Relaxed structures from a DFT study of the gas-phase reaction HfI4 + SiF(OSiH3)3 → HfFI3 + SiI(OSiH3)3; second reactant: a molecular model of a fluoride, surface modeled: silica

They can include metastable forms and fragments. Learned potentials proposed many of the starting structures.

A free molecule (1 F, 1 Hf and 3 I atoms, singlet), relaxed in ωB97X-D3(BJ):
5
pbc="F F F"
Hf -0.044 0.124 0.042
F -0.626 1.821 0.607
I -2.149 -1.463 -0.224
I 1.204 0.38 -2.283
I 1.615 -0.862 1.858

The reactants' complex (1 F, 9 H, 1 Hf, 4 I, 3 O and 4 Si atoms, singlet), relaxed in ωB97X-D3(BJ):
22
pbc="F F F"
Hf 1.886 1.809 0.766
I 1.052 0.864 3.194
I 1.627 2.464 -1.877
I 2.51 4.246 1.609
I 4.177 0.474 0.604
F -0.576 2.018 0.547
Si -0.897 0.513 0.039
O -1.832 -0.232 1.078
Si -1.903 -1.293 2.352
H -2.079 -0.549 3.614
H -0.665 -2.107 2.364
H -3.074 -2.165 2.097
O -1.536 0.543 -1.411
Si -1.225 0.318 -3.026
H 0.053 -0.419 -3.167
H -2.339 -0.507 -3.552
H -1.181 1.623 -3.714
O 0.657 -0.045 0.048
Si 1.252 -1.588 -0.316
H 1.883 -2.138 0.896
H 0.037 -2.358 -0.686
H 2.175 -1.47 -1.458
